Relaxed structures from a DFT study of an O vacancy near the interface of amorphous Al2O3 on amorphous SiO2

They can include metastable forms and reference structures, such as a clean host or a free molecule. Learned potentials proposed many of the starting structures, and made any amorphous part.

A periodic cell (Al52O147Si35, charge -2), relaxed in r2SCAN:
234
Lattice="11 0 0 0 11 0 0 0 24.3453" pbc="T T T"
Si 7.243 7.465 0.111
Al 2.471 8.748 0.051
Al 5.389 0.995 0.171
Al 2.589 2.96 0.169
O 4.289 8.714 0.248
O 1.115 2.026 0.365
Si 8.964 5.216 0.416
O 3.121 6.164 0.368
O 4.151 2.19 0.521
Al 6.037 4.972 0.647
O 2.589 10.422 0.663
Al 1.07 0.298 0.794
Al 10.597 2.883 0.873
O 9.488 1.626 1.145
O 7.703 4.433 1.124
O 6.232 6.67 1.073
O 8.198 8.457 1.059
Al 9.924 7.827 1.192
O 2.035 8.095 1.648
O 9.605 6.12 1.651
O 5.233 0.225 1.776
O 2.701 3.68 1.814
Al 4.269 9.736 1.832
Al 2.553 6.434 2.003
O 5.49 4.145 2.073
Al 4.251 2.972 2.196
O 10.997 3.629 2.426
Al 8.539 1.353 2.528
O 10.633 8.623 2.523
O 0.76 10.948 2.519
O 5.702 8.698 2.641
Al 7.441 9.185 2.608
O 7.563 10.906 2.766
Al 1.414 9.267 2.868
Al 7.125 4.194 3.031
Al 10.37 5.221 3.006
O 1.296 5.631 2.959
O 7.128 2.332 3.137
Al 1.608 3.792 3.226
O 3.195 9.86 3.241
Al 5.963 0.917 3.313
O 3.746 6.658 3.384
Al 5.491 7.143 3.567
O 4.469 2.054 3.677
O 8.781 4.476 3.674
O 8.323 8.276 3.785
Al 0.384 0.954 3.919
O 9.665 1.434 3.893
O 1.694 2.111 3.962
O 6.317 5.577 4.013
Al 10.27 8.062 4.21
O 10.222 6.324 4.357
O 1.071 8.548 4.448
O 2.874 4.18 4.474
O 5.537 10.859 4.691
Al 3.88 10.249 4.819
Al 3.031 5.87 4.876
Al 3.188 2.387 5.02
Al 9.386 2.414 5.343
Al 9.111 5.26 5.346
O 5.988 7.79 5.263
O 10.822 3.396 5.415
O 0.291 10.956 5.399
Al 7.921 8.251 5.525
O 3.014 0.554 5.655
O 3.518 8.74 5.679
O 9.802 8.631 5.828
Al 6.236 5.946 5.875
O 8.295 3.638 6.011
O 7.96 6.471 5.98
Al 1.816 8.341 5.987
O 7.893 10.039 5.951
O 4.357 6.017 6.057
O 1.88 6.587 6.16
Al 9.642 10.403 6.295
Al 6.431 10.93 6.275
Al 1.572 0.161 6.585
O 9.457 1.214 6.618
O 3.411 3.018 6.716
O 6.487 1.537 6.8
O 5.948 4.404 6.817
O 10.171 5.475 6.806
Al 4.791 8.088 6.808
Al 7.061 3.094 7.139
Al 10.854 3.892 7.067
O 5.576 9.69 7.135
O 1.561 9.518 7.345
Al 4.269 4.566 7.354
O 1.184 1.429 7.718
O 1.403 4.211 7.75
Al 1.713 5.923 7.834
O 9.933 10.422 8.093
Al 9.62 6.437 8.173
Al 10.379 1.231 8.274
Al 2.408 2.798 8.268
O 9.994 3.011 8.361
O 3.373 5.804 8.433
O 3.851 8.665 8.447
O 0.376 6.891 8.548
O 8.601 7.901 8.508
O 7.291 3.405 8.932
Al 5.474 9.54 8.907
O 4.185 3.567 8.987
Al 7.019 7.051 8.962
Al 2.324 9.303 8.982
Al 8.769 9.562 9.115
O 7.17 10.317 9.164
Al 8.958 4.137 9.329
O 4.895 0.072 9.639
Al 5.762 3.636 9.835
O 5.937 8.128 9.935
O 1.825 2.673 9.961
O 2.309 10.767 9.972
O 10.727 0.937 10.129
Al 3.578 5.278 10.215
O 1.648 5.379 10.312
Al 0.626 6.817 10.307
O 1.815 8.163 10.34
Al 6.545 0.538 10.385
O 5.454 5.245 10.447
O 9.364 9.783 10.729
O 8.154 1.143 10.807
Al 1.458 1.16 10.776
O 9.761 4.006 10.909
O 7.603 6.654 10.898
Si 9.504 0.325 11.105
O 5.8 2.328 11.05
O 10.193 7.177 11.114
Al 3.91 10.746 11.073
O 3.881 6.796 11.23
Al 1.374 3.868 11.324
Al 5.76 6.922 11.285
O 3.207 4.044 11.718
Si 2.827 7.938 11.666
Si 8.838 6.986 11.935
O 5.713 10.822 11.857
O 3.001 0.935 12.036
O 3.553 9.292 11.962
O 0.811 2.245 12.197
O 7.497 3.862 12.162
Si 9.069 4.203 12.357
Si 6.34 2.848 12.538
O 9.98 0.549 12.647
O 0.807 4.82 12.721
O 1.853 7.3 12.783
O 9.068 5.703 12.922
O 5.918 7.546 12.928
O 8.445 8.175 12.978
Si 10.617 1.905 13.277
O 5.233 3.74 13.326
Si 3.628 3.94 13.291
Si 6.004 0.136 13.415
O 6.786 1.573 13.44
O 9.608 3.136 13.427
Si 1.575 5.9 13.595
Si 3.16 1.037 13.662
Si 7.037 8.303 13.785
O 3.022 2.61 14.028
O 4.577 0.42 14.127
O 3.026 5.246 14.056
O 6.782 9.908 14.073
O 2.059 0.143 14.431
O 0.005 1.608 14.816
O 0.668 6.36 14.835
O 7.166 7.701 15.295
Si 0.997 0.592 15.563
O 0.235 10.331 16.184
Si 0.006 6.496 16.27
O 9.835 5.405 16.532
O 10.353 7.96 16.518
O 1.771 1.332 16.754
Si 6.933 7.829 16.876
O 5.456 7.268 17.247
Si 10.714 9.313 17.317
O 7.141 9.412 17.332
O 1.178 6.283 17.354
O 7.848 6.734 17.649
O 8.23 1.181 17.67
O 1.755 3.734 17.684
Si 8.891 5.524 17.849
O 3.258 8.286 17.919
O 8.241 4.021 18.045
Si 1.892 2.191 18.091
O 9.485 9.949 18.13
Si 8.009 10.576 18.123
Si 1.912 5.217 18.296
O 3.474 5.655 18.288
Si 4.277 7.079 18.307
O 0.777 8.986 18.472
Si 8.083 2.516 18.66
O 3.341 1.934 18.775
Si 2.274 8.953 19.008
O 9.815 6.074 19.071
O 0.793 1.686 19.194
O 6.595 2.285 19.286
O 2.735 10.455 19.279
O 7.316 10.747 19.587
O 1.172 5.182 19.747
Si 3.396 0.77 19.907
O 9.13 2.429 19.915
O 4.781 7.224 19.853
Si 6.413 0.953 20.216
O 4.896 0.459 20.283
O 2.397 8.044 20.339
Si 10.752 5.723 20.353
Si 0.865 1.411 20.811
O 9.777 4.707 21.144
Si 3.75 7.527 21.089
O 2.451 1.232 21.159
O 0.022 0.144 21.314
Si 9.666 3.131 21.297
O 0.127 6.819 21.442
O 0.193 2.655 21.577
O 6.786 1.319 21.703
O 4.392 8.743 21.932
O 3.496 6.259 22.029
O 10.082 8.979 22.174
O 8.702 2.776 22.53
Si 0.188 7.883 22.649
Si 10.236 10.518 22.609
O 8.781 0.171 22.839
Si 7.825 1.468 22.924
O 1.697 8.414 22.909
O 2.63 4.063 23.222
O 6.57 8.395 23.341
Si 5.155 9.189 23.263
O 5.239 10.76 23.337
Si 3.59 5.347 23.377
O 5.132 4.87 23.557
O 8.217 6.32 23.792
O 0.04 10.552 23.991
O 10.717 7.392 24.099
O 10.095 4.244 24.242
O 6.957 1.679 24.252

A periodic cell (Al52O147Si35, charge -1, net moment 1 μB), relaxed in r2SCAN:
234
Lattice="11 0 0 0 11 0 0 0 24.3453" pbc="T T T"
Al 2.414 8.776 0.046
Al 5.391 1.033 0.16
Al 2.566 2.986 0.16
Si 7.165 7.454 0.205
O 4.224 8.729 0.258
O 1.089 2.055 0.354
O 3.09 6.183 0.387
O 4.117 2.196 0.495
Si 8.941 5.226 0.453
Al 6.03 4.954 0.68
O 2.563 10.456 0.656
Al 1.036 0.33 0.784
Al 10.583 2.91 0.881
O 8.153 8.465 1.078
O 9.481 1.648 1.164
O 7.698 4.421 1.174
Al 9.89 7.845 1.18
O 6.197 6.655 1.26
O 1.963 8.117 1.639
O 9.581 6.141 1.68
O 5.211 0.293 1.785
O 2.686 3.678 1.826
Al 4.212 9.82 1.786
Al 2.516 6.47 2.005
O 5.483 4.082 2.069
Al 4.224 2.934 2.184
O 10.994 3.656 2.437
Al 8.541 1.366 2.546
O 10.575 8.663 2.514
O 0.732 10.987 2.515
O 5.677 8.777 2.606
Al 7.42 9.226 2.609
O 7.55 10.933 2.782
Al 1.357 9.296 2.851
Al 7.133 4.164 3.013
Al 10.355 5.236 3.029
O 1.287 5.66 2.994
O 7.134 2.333 3.185
Al 1.609 3.828 3.241
O 3.14 9.917 3.198
Al 5.96 0.932 3.33
O 3.748 6.681 3.357
Al 5.518 7.125 3.35
O 4.451 2.062 3.698
O 8.77 4.477 3.7
O 8.284 8.28 3.776
Al 0.384 0.987 3.924
O 9.665 1.452 3.91
O 6.301 5.567 3.936
O 1.688 2.153 3.987
Al 10.222 8.08 4.198
O 10.187 6.343 4.378
O 1.022 8.555 4.425
O 2.886 4.228 4.505
O 5.506 10.872 4.709
Al 3.823 10.335 4.75
Al 3.042 5.927 4.874
Al 3.184 2.428 5.034
O 5.962 7.783 5.212
Al 9.378 2.446 5.342
O 10.811 3.434 5.416
Al 9.079 5.277 5.362
O 0.291 10.968 5.4
Al 7.877 8.277 5.506
O 3.44 8.835 5.606
O 3 0.604 5.668
Al 6.209 5.92 5.712
O 9.773 8.64 5.832
O 7.894 10.085 5.895
O 8.272 3.65 6.023
O 7.898 6.486 5.991
Al 1.752 8.382 5.97
O 4.375 6.147 6.1
O 1.899 6.635 6.184
Al 9.633 10.434 6.278
Al 6.415 10.914 6.283
Al 1.563 0.185 6.593
O 9.454 1.248 6.622
Al 4.684 8.132 6.635
O 3.421 3.046 6.736
O 6.447 1.518 6.847
O 5.93 4.433 6.755
O 10.144 5.484 6.82
Al 7.026 3.095 7.124
Al 10.87 3.915 7.066
O 5.698 9.54 7.12
Al 4.287 4.566 7.386
O 1.561 9.539 7.352
O 1.175 1.466 7.709
O 1.417 4.245 7.75
Al 1.77 5.947 7.863
O 9.939 10.445 8.075
Al 9.7 6.486 8.159
Al 10.375 1.258 8.273
Al 2.398 2.81 8.263
O 10.005 3.05 8.366
O 3.877 8.607 8.354
O 3.427 5.803 8.453
O 8.679 7.9 8.548
O 0.418 6.892 8.58
O 7.295 3.415 8.908
Al 5.544 9.417 8.892
O 4.231 3.576 9.003
Al 2.374 9.29 8.96
Al 8.825 9.568 9.121
Al 7.357 6.857 9.247
O 7.201 10.238 9.187
Al 8.946 4.142 9.331
O 4.937 10.951 9.624
O 6.015 7.931 9.806
Al 5.796 3.613 9.861
O 1.863 2.668 9.957
O 2.351 10.756 9.951
O 10.757 0.941 10.114
Al 3.626 5.251 10.236
O 1.694 5.367 10.312
O 1.875 8.15 10.327
Al 6.575 0.479 10.381
Al 0.677 6.809 10.352
O 5.516 5.218 10.495
O 9.429 9.768 10.73
Al 1.494 1.147 10.767
O 8.187 1.111 10.766
O 9.75 4.049 10.903
O 7.687 6.649 11.038
Si 9.547 0.315 11.097
O 5.835 2.297 11.053
Al 3.944 10.725 11.071
O 3.924 6.784 11.233
O 10.261 7.167 11.195
Al 1.424 3.853 11.333
Al 5.779 6.894 11.309
O 3.251 4.032 11.721
Si 2.865 7.924 11.67
O 5.746 10.803 11.86
O 3.026 0.914 12.026
O 3.599 9.273 11.96
Si 8.94 6.979 12.067
O 0.842 2.236 12.181
O 7.515 3.864 12.167
Si 9.089 4.194 12.373
Si 6.37 2.833 12.544
O 10.019 0.535 12.636
O 0.841 4.804 12.718
O 1.877 7.274 12.761
O 5.961 7.594 12.908
O 9.13 5.668 13.007
O 8.513 8.169 13.077
Si 10.656 1.887 13.272
O 5.261 3.718 13.334
Si 3.658 3.926 13.302
Si 6.037 0.133 13.421
O 6.83 1.561 13.435
O 9.629 3.101 13.407
Si 1.599 5.885 13.604
Si 3.182 1.021 13.659
Si 7.065 8.314 13.821
O 3.038 2.596 14.017
O 4.607 0.42 14.117
O 3.056 5.237 14.056
O 6.825 9.919 14.087
O 2.085 0.125 14.426
O 0.049 1.604 14.806
O 0.689 6.356 14.831
O 7.131 7.693 15.315
Si 1.026 0.58 15.566
O 0.243 10.331 16.178
Si 0.012 6.49 16.267
O 9.829 5.408 16.508
O 10.367 7.958 16.504
O 1.807 1.321 16.749
Si 6.914 7.822 16.902
O 5.444 7.248 17.269
Si 10.71 9.314 17.308
O 7.117 9.406 17.349
O 1.175 6.263 17.354
O 8.214 1.175 17.664
O 1.73 3.717 17.697
O 7.847 6.729 17.651
Si 8.886 5.514 17.83
O 3.23 8.25 17.914
O 8.234 4.012 18.019
Si 1.891 2.174 18.096
O 9.47 9.943 18.108
Si 7.996 10.573 18.126
Si 1.902 5.2 18.305
O 3.467 5.63 18.306
Si 4.258 7.059 18.319
O 0.765 9.001 18.474
Si 8.073 2.514 18.648
O 3.335 1.942 18.799
Si 2.266 8.952 18.997
O 9.814 6.053 19.052
O 0.786 1.637 19.18
O 2.767 10.446 19.24
O 6.588 2.288 19.283
O 7.316 10.753 19.596
O 1.167 5.182 19.759
Si 3.394 0.758 19.909
O 9.126 2.437 19.902
O 4.758 7.233 19.865
Si 6.409 0.96 20.218
O 4.893 0.465 20.305
Si 10.738 5.72 20.344
O 2.375 8.068 20.348
Si 0.85 1.395 20.802
O 9.765 4.713 21.149
Si 3.727 7.555 21.093
O 2.429 1.181 21.161
O 10.969 0.166 21.337
Si 9.675 3.132 21.279
O 0.092 6.837 21.418
O 0.212 2.674 21.537
O 6.783 1.339 21.706
O 4.359 8.782 21.934
O 3.479 6.301 22.053
O 10.033 8.989 22.179
O 8.739 2.758 22.53
Si 0.132 7.882 22.636
Si 10.194 10.522 22.625
O 8.739 0.16 22.89
Si 7.819 1.485 22.925
O 1.635 8.415 22.921
O 2.638 4.094 23.224
Si 5.112 9.187 23.279
Si 3.579 5.388 23.392
O 6.478 8.321 23.406
O 5.27 10.749 23.381
O 5.134 4.953 23.589
O 8.096 6.292 23.87
O 0.01 10.544 24.008
O 10.63 7.365 24.074
O 6.944 1.74 24.247
O 10.07 4.27 24.259

A periodic cell (Al52O147Si35, charge +1, net moment 1 μB), relaxed in r2SCAN:
234
Lattice="11 0 0 0 11 0 0 0 24.3453" pbc="T T T"
Al 2.405 8.429 0.016
Al 5.393 0.982 0.106
Al 2.517 2.872 0.105
O 2.889 6.341 0.18
Si 7.154 7.428 0.246
O 1.052 1.934 0.362
Si 8.919 5.162 0.414
O 4.208 8.708 0.352
O 4.097 2.128 0.475
Al 6 4.828 0.541
O 2.398 10.313 0.588
Al 0.878 0.201 0.756
Al 10.54 2.804 0.86
O 7.649 4.351 1.095
O 9.491 1.517 1.227
O 6.087 6.549 1.169
Al 9.886 7.769 1.206
O 8.125 8.318 1.251
Al 3.845 10.02 1.593
O 5.178 0.17 1.727
O 9.564 6.053 1.659
O 1.89 8.015 1.673
O 2.647 3.63 1.756
Al 2.413 6.342 1.907
O 5.436 4.09 2.026
Al 4.195 2.906 2.142
O 10.95 3.543 2.421
O 0.652 10.839 2.523
Al 8.523 1.267 2.594
O 10.559 8.464 2.622
O 7.55 10.81 2.844
Al 7.112 4.081 2.931
O 1.217 5.553 2.926
Al 5.453 6.761 2.908
Al 7.473 9.06 2.855
Al 1.291 9.16 2.891
Al 10.358 5.154 2.981
O 5.868 8.432 3.014
O 7.075 2.248 3.081
Al 1.557 3.697 3.168
O 3.702 6.44 3.171
O 3.101 9.846 3.179
Al 5.94 0.825 3.257
O 4.39 1.956 3.613
O 8.752 4.385 3.561
Al 0.311 0.828 3.924
O 6.358 5.56 3.905
O 9.633 1.417 4.003
O 1.531 2.066 4.065
O 8.455 8.293 4.096
Al 10.252 7.892 4.334
O 2.797 4.067 4.41
O 10.248 6.142 4.477
O 1.014 8.486 4.529
Al 3.896 10.23 4.696
O 5.569 10.812 4.691
Al 3.029 5.755 4.767
Al 3.152 2.325 4.986
Al 9.049 4.988 5.225
O 0.236 10.827 5.439
Al 9.39 2.364 5.465
O 3.003 0.497 5.572
O 10.53 3.745 5.611
O 3.591 8.734 5.618
Al 6.229 5.857 5.727
O 4.397 5.73 5.821
Al 7.908 8.095 5.784
O 8.136 3.509 5.881
O 8.053 6.248 5.97
Al 1.905 8.285 5.996
O 8.007 9.943 6.095
O 1.966 6.537 6.164
O 6.161 7.631 6.183
O 9.885 8.237 6.213
Al 6.519 10.93 6.24
Al 9.695 10.406 6.438
Al 1.605 0.12 6.554
O 9.55 1.198 6.737
O 3.502 2.956 6.678
O 6.526 1.52 6.786
Al 4.744 8.397 6.905
O 6.063 4.53 6.968
Al 7.022 3.085 7.137
O 5.617 9.874 7.241
Al 10.866 3.986 7.295
Al 4.332 4.54 7.26
O 1.682 9.505 7.335
Al 9.979 7.092 7.626
O 1.26 1.419 7.671
O 1.517 4.252 7.668
O 9.784 5.312 7.847
Al 1.924 5.943 7.947
Al 2.498 2.781 8.215
O 10.067 10.373 8.188
O 3.635 5.894 8.329
Al 10.524 1.198 8.374
O 0.583 7.087 8.415
O 10.107 2.934 8.473
O 3.956 8.718 8.501
O 8.752 7.926 8.607
O 7.396 3.405 8.889
O 4.283 3.628 8.961
Al 2.419 9.384 9.009
Al 5.663 9.602 8.994
Al 9.017 4.142 9.194
Al 8.891 9.597 9.27
O 7.308 10.327 9.307
Al 7.502 6.887 9.356
O 5.055 0.133 9.682
O 6.117 7.956 9.675
Al 5.873 3.695 9.815
O 1.917 2.722 9.895
O 2.45 10.867 9.943
O 1.778 5.476 10.033
Al 3.764 5.349 10.133
O 10.88 0.93 10.18
Al 0.707 6.905 10.248
O 1.901 8.237 10.336
O 5.628 5.329 10.407
Al 6.681 0.638 10.473
Al 1.601 1.234 10.809
O 8.318 1.214 10.842
O 9.726 4.362 10.762
O 9.492 9.833 10.861
O 5.946 2.422 11.052
O 7.758 6.791 11.101
O 10.306 7.288 11.109
Al 4.043 10.852 11.094
Si 9.652 0.386 11.196
Al 1.532 3.969 11.212
O 3.981 6.865 11.173
Al 5.832 7.015 11.29
O 3.318 4.166 11.629
Si 2.935 8.017 11.652
O 3.726 9.344 11.869
O 5.822 10.944 11.916
O 3.078 0.993 12.047
O 0.939 2.406 12.139
Si 9.044 7.136 12.092
O 7.583 4.021 12.165
Si 9.155 4.373 12.291
O 0.909 5.06 12.455
Si 6.445 2.987 12.554
O 10.175 0.65 12.7
O 1.981 7.449 12.805
O 6.02 7.787 12.843
O 9.251 5.811 12.994
O 8.589 8.304 13.105
Si 3.702 4.047 13.236
Si 10.777 2.052 13.264
O 9.743 3.259 13.268
O 5.307 3.892 13.271
Si 6.104 0.278 13.48
O 6.872 1.724 13.47
Si 1.62 6.016 13.525
Si 3.235 1.129 13.687
Si 7.117 8.453 13.816
O 3.106 2.719 13.963
O 3.049 5.328 13.979
O 6.909 10.059 14.115
O 4.658 0.535 14.155
O 2.115 0.253 14.43
O 0.641 6.36 14.733
O 0.153 1.818 14.806
O 7.117 7.768 15.275
Si 1.029 0.685 15.563
O 0.185 10.431 16.08
Si 10.976 6.534 16.182
O 9.787 5.462 16.438
O 10.363 8.021 16.384
O 1.795 1.331 16.803
Si 6.889 7.871 16.868
O 5.417 7.297 17.218
Si 10.689 9.375 17.206
O 1.145 6.3 17.261
O 7.08 9.449 17.323
O 8.172 1.211 17.61
O 7.817 6.767 17.601
O 1.702 3.756 17.658
Si 8.851 5.545 17.769
O 3.228 8.34 17.895
O 8.207 4.04 17.971
O 9.45 9.983 18.026
Si 1.864 2.231 18.123
Si 7.976 10.612 18.081
Si 1.874 5.253 18.231
O 3.433 5.698 18.233
Si 4.232 7.119 18.268
O 0.747 9.041 18.364
Si 8.027 2.543 18.599
O 3.306 2.014 18.831
O 9.781 6.073 18.994
Si 2.222 9.015 18.957
O 0.757 1.719 19.219
O 6.543 2.311 19.242
O 2.652 10.522 19.249
O 7.319 10.793 19.567
O 1.152 5.247 19.693
O 4.718 7.262 19.828
Si 3.353 0.801 19.908
O 9.073 2.441 19.861
O 4.856 0.423 20.222
Si 6.358 0.971 20.157
Si 10.711 5.739 20.275
O 2.333 8.126 20.313
Si 0.826 1.388 20.824
Si 3.654 7.517 21.032
O 9.778 4.704 21.088
O 2.418 1.238 21.186
Si 9.608 3.137 21.237
O 0.033 0.08 21.33
O 0.031 6.84 21.379
O 0.09 2.586 21.613
O 6.647 1.354 21.674
O 3.338 6.191 21.892
O 4.305 8.6 22.048
O 9.915 8.959 22.145
O 8.585 2.859 22.459
Si 0.037 7.871 22.599
Si 10.127 10.496 22.556
O 8.714 0.247 22.727
Si 7.746 1.526 22.824
O 1.538 8.393 22.899
O 2.496 4.059 23.244
Si 3.424 5.364 23.272
Si 5.068 9.14 23.328
O 5.138 10.712 23.346
O 6.49 8.375 23.508
O 4.963 4.927 23.562
O 8.044 6.255 23.88
O 10.815 10.462 24.011
O 10.549 7.336 24.052
O 6.924 1.716 24.204
O 10.039 4.179 24.251

A periodic cell (Al52O147Si35), relaxed in r2SCAN:
234
Lattice="11 0 0 0 11 0 0 0 24.3453" pbc="T T T"
Al 2.366 8.434 0.032
Al 5.334 1.013 0.127
Al 2.462 2.907 0.134
O 2.858 6.344 0.204
Si 7.104 7.424 0.25
O 4.17 8.72 0.349
O 1.002 1.959 0.369
Si 8.879 5.168 0.442
O 4.034 2.151 0.501
Al 5.973 4.816 0.585
O 2.363 10.318 0.594
Al 0.849 0.223 0.761
Al 10.483 2.822 0.871
O 9.415 1.543 1.209
O 7.625 4.362 1.158
O 6.039 6.55 1.174
Al 9.838 7.768 1.221
O 8.079 8.326 1.236
Al 3.821 10.028 1.603
O 5.132 0.203 1.736
O 9.52 6.058 1.682
O 1.846 8.02 1.68
O 2.59 3.679 1.769
Al 2.354 6.34 1.932
O 5.4 4.089 2.06
Al 4.131 2.939 2.176
O 10.876 3.563 2.427
O 0.604 10.876 2.515
Al 8.479 1.295 2.601
O 10.511 8.53 2.594
Al 7.407 9.106 2.818
O 7.486 10.85 2.813
Al 5.398 6.795 2.91
O 5.798 8.476 2.939
Al 1.254 9.202 2.872
Al 7.093 4.125 3.012
Al 10.275 5.162 3.046
O 1.158 5.56 2.951
O 7.048 2.284 3.122
Al 1.483 3.711 3.196
O 3.651 6.465 3.185
O 3.051 9.885 3.173
Al 5.897 0.867 3.277
O 4.356 1.975 3.63
O 8.711 4.425 3.712
Al 0.278 0.865 3.932
O 6.291 5.599 3.905
O 9.583 1.411 3.998
O 1.553 2.048 3.981
O 8.392 8.379 4.068
Al 10.199 7.992 4.313
O 2.749 4.083 4.414
O 10.192 6.258 4.429
O 0.981 8.548 4.503
Al 3.827 10.292 4.691
O 5.514 10.815 4.68
Al 2.992 5.768 4.779
Al 3.107 2.35 4.997
Al 9.374 2.424 5.441
Al 9.119 5.163 5.421
O 10.708 3.57 5.476
O 0.207 10.891 5.457
O 2.949 0.538 5.601
O 3.534 8.808 5.616
Al 6.169 5.907 5.734
Al 7.791 8.176 5.737
O 4.353 5.707 5.836
O 7.93 6.38 5.934
Al 1.861 8.345 5.974
O 8.277 3.64 6.073
O 1.953 6.598 6.147
O 6.033 7.716 6.068
O 7.947 9.992 6.096
O 9.897 8.409 6.161
Al 6.466 10.98 6.228
Al 9.649 10.449 6.444
Al 1.549 0.169 6.597
O 6.509 1.62 6.58
O 9.482 1.251 6.741
O 3.456 2.97 6.683
Al 4.696 8.483 6.89
O 6.052 4.559 6.997
O 10.09 5.563 6.99
Al 7.036 3.117 7.164
Al 10.879 4.019 7.155
Al 4.311 4.526 7.277
O 5.599 9.929 7.277
O 1.659 9.534 7.353
Al 10.076 7.215 7.508
O 1.197 1.477 7.701
O 1.494 4.272 7.705
Al 1.895 5.963 7.893
O 10.027 10.444 8.193
Al 2.461 2.817 8.253
Al 10.435 1.324 8.368
O 10.017 3.128 8.423
O 3.582 5.854 8.359
O 0.595 7.098 8.455
O 3.954 8.693 8.516
O 8.857 7.909 8.595
O 7.269 3.18 8.953
O 4.203 3.565 8.968
Al 2.414 9.382 9.02
Al 5.717 9.489 9.014
Al 7.758 6.662 9.337
Al 8.922 9.566 9.274
Al 8.819 4.138 9.371
O 7.32 10.257 9.36
O 6.238 7.776 9.53
O 5.06 0.023 9.709
Al 5.77 3.587 9.845
O 1.867 2.732 9.937
O 2.426 10.869 9.956
O 1.744 5.471 10.147
O 10.817 1.002 10.177
Al 3.709 5.328 10.169
Al 0.704 6.914 10.268
O 5.571 5.221 10.445
O 1.9 8.246 10.356
Al 6.66 0.571 10.502
Al 1.563 1.234 10.819
O 8.275 1.159 10.906
O 9.767 4.144 10.882
O 9.554 9.812 10.854
O 5.87 2.352 11.12
O 7.782 6.75 11.128
O 4.009 6.881 11.121
Al 4.022 10.819 11.114
Si 9.641 0.368 11.203
Al 5.886 6.944 11.189
O 10.327 7.223 11.195
Al 1.458 3.958 11.264
O 3.272 4.144 11.683
Si 2.947 7.989 11.655
O 3.681 9.338 11.929
O 5.799 10.893 11.949
O 3.07 0.978 12.062
Si 9.043 7.06 12.143
O 0.914 2.357 12.196
O 7.568 3.947 12.205
Si 9.148 4.274 12.377
Si 6.408 2.936 12.594
O 0.874 4.965 12.591
O 10.165 0.599 12.716
O 2.003 7.366 12.788
O 6.018 7.763 12.758
O 9.227 5.732 13.049
O 8.585 8.237 13.151
Si 10.754 1.993 13.311
O 5.282 3.848 13.322
Si 3.676 4.009 13.277
O 9.699 3.18 13.403
Si 6.082 0.23 13.506
O 6.843 1.677 13.519
Si 1.623 5.974 13.569
Si 3.222 1.091 13.7
Si 7.08 8.4 13.784
O 3.087 2.674 14.007
O 3.045 5.288 14.05
O 6.889 10.003 14.126
O 4.636 0.486 14.185
O 2.11 0.197 14.445
O 0.66 6.404 14.771
O 0.133 1.737 14.853
O 7.017 7.707 15.247
Si 1.042 0.629 15.587
O 0.219 10.374 16.138
Si 10.964 6.52 16.203
O 9.784 5.431 16.442
O 10.32 7.991 16.433
O 1.817 1.305 16.811
Si 6.846 7.833 16.841
O 5.38 7.273 17.242
Si 10.664 9.341 17.249
O 1.12 6.284 17.297
O 7.064 9.412 17.295
O 8.137 1.184 17.6
O 7.784 6.729 17.565
O 1.677 3.736 17.679
Si 8.826 5.519 17.755
O 3.182 8.307 17.912
O 8.179 4.014 17.957
O 9.419 9.972 18.043
Si 1.846 2.208 18.127
Si 7.938 10.582 18.066
Si 1.841 5.231 18.263
O 3.401 5.674 18.283
Si 4.198 7.098 18.293
O 0.695 8.995 18.429
Si 7.995 2.518 18.586
O 3.276 2.001 18.863
O 9.737 6.058 18.993
Si 2.186 8.986 18.98
O 0.725 1.684 19.205
O 6.506 2.285 19.223
O 2.626 10.497 19.243
O 7.262 10.762 19.543
O 1.102 5.223 19.717
O 4.696 7.263 19.847
Si 3.313 0.773 19.922
O 9.037 2.424 19.852
Si 6.321 0.95 20.146
O 4.818 0.405 20.238
Si 10.658 5.729 20.284
O 2.308 8.108 20.34
Si 0.777 1.374 20.814
O 9.712 4.696 21.085
Si 3.64 7.522 21.057
O 2.361 1.192 21.193
Si 9.574 3.124 21.228
O 10.937 0.097 21.317
O 10.977 6.832 21.387
O 0.073 2.605 21.579
O 6.63 1.343 21.653
O 3.345 6.202 21.927
O 4.274 8.638 22.043
O 9.881 8.957 22.154
O 8.573 2.821 22.457
Si 10.994 7.863 22.614
Si 10.072 10.496 22.567
O 8.641 0.21 22.767
Si 7.7 1.514 22.832
O 1.498 8.377 22.913
O 2.463 4.074 23.249
Si 3.405 5.368 23.306
Si 5.035 9.158 23.337
O 5.116 10.73 23.365
O 6.444 8.367 23.502
O 4.938 4.911 23.598
O 7.992 6.242 23.894
O 10.799 10.49 23.996
O 10.496 7.334 24.062
O 6.854 1.758 24.184
O 9.986 4.189 24.245
